Relaxed surfaces of Au2TiHf (P4mm)

Miller indices refer to the conventional cell with roughly a = 3.4 Å, c = 6.2 Å. A slab's termination, or an adsorbate's site, needn't be the most stable one. Unless it was free, the lattice is the bulk crystal's, which may come from another functional.

A (001) slab (8 Au, 4 Hf and 4 Ti atoms), relaxed in r2SCAN with the first 8 atoms held:
16
Lattice="4.8404 0 0 0 4.8404 0 0 0 25.7215" pbc="T T F"
Au 0 0 6.256
Au 2.42 2.42 6.256
Ti 2.42 0 7.559
Ti 0 2.42 7.559
Hf 0 0 9.324
Hf 2.42 2.42 9.324
Au 2.42 0 10.791
Au 0 2.42 10.791
Au 0 0 12.419
Au 2.42 2.42 12.419
Ti 2.42 0 13.732
Ti 0 2.42 13.732
Hf 0 0 15.536
Hf 2.42 2.42 15.536
Au 2.42 0 17.015
Au 0 2.42 17.015

A (001) slab with F added as an adsorbate (16 Au, 1 F, 8 Hf and 8 Ti atoms, net moment 0.9 μB), relaxed in r2SCAN with the first 16 atoms held:
33
Lattice="4.8404 4.8404 0 -4.8404 4.8404 0 0 0 25.7215" pbc="T T F"
Au 0 2.42 6.194
Au -2.42 4.84 6.194
Au 2.42 4.84 6.194
Au 0 7.261 6.194
Hf 0 0 7.675
Hf -2.42 2.42 7.675
Hf 2.42 2.42 7.675
Hf 0 4.84 7.675
Ti 0 2.42 9.483
Ti -2.42 4.84 9.483
Ti 2.42 4.84 9.483
Ti 0 7.261 9.483
Au 0 0 10.791
Au -2.42 2.42 10.791
Au 2.42 2.42 10.791
Au 0 4.84 10.791
Au 0 2.419 12.402
Au -2.421 4.841 12.414
Au 2.421 4.841 12.414
Au 0 7.26 12.435
Hf 0 0.034 13.89
Hf -2.386 2.421 13.889
Hf 2.386 2.421 13.889
Hf 0 4.805 13.889
Ti 0 7.258 15.514
Ti -2.421 4.842 15.626
Ti 2.421 4.842 15.626
Ti 0 2.419 15.84
Au 0 5.082 16.954
Au -2.176 7.263 16.957
Au 2.176 7.263 16.957
Au 0 9.433 16.96
F 0 2.418 17.73

A (001) slab with F added as an adsorbate (16 Au, 1 F, 8 Hf and 8 Ti atoms), relaxed in r2SCAN with the first 16 atoms held:
33
Lattice="4.8404 4.8404 0 -4.8404 4.8404 0 0 0 25.7215" pbc="T T F"
Au 0 0 6.256
Au -2.42 2.42 6.256
Au 2.42 2.42 6.256
Au 0 4.84 6.256
Ti 0 2.42 7.559
Ti -2.42 4.84 7.559
Ti 2.42 4.84 7.559
Ti 0 7.261 7.559
Hf 0 0 9.324
Hf -2.42 2.42 9.324
Hf 2.42 2.42 9.324
Hf 0 4.84 9.324
Au 0 2.42 10.791
Au -2.42 4.84 10.791
Au 2.42 4.84 10.791
Au 0 7.261 10.791
Au 0 0 12.414
Au -2.42 2.421 12.413
Au 2.42 2.421 12.413
Au 0 4.84 12.427
Ti 0 2.372 13.734
Ti -2.468 4.841 13.734
Ti 2.468 4.841 13.733
Ti 0 7.308 13.734
Hf 0.001 4.84 15.412
Hf -2.42 2.421 15.499
Hf 2.42 2.421 15.499
Hf 4.84 4.839 15.71
Au 0 2.652 17.014
Au -2.188 4.841 17.015
Au 2.188 4.841 17.016
Au 0 7.028 17.016
F 0.002 0.005 17.735
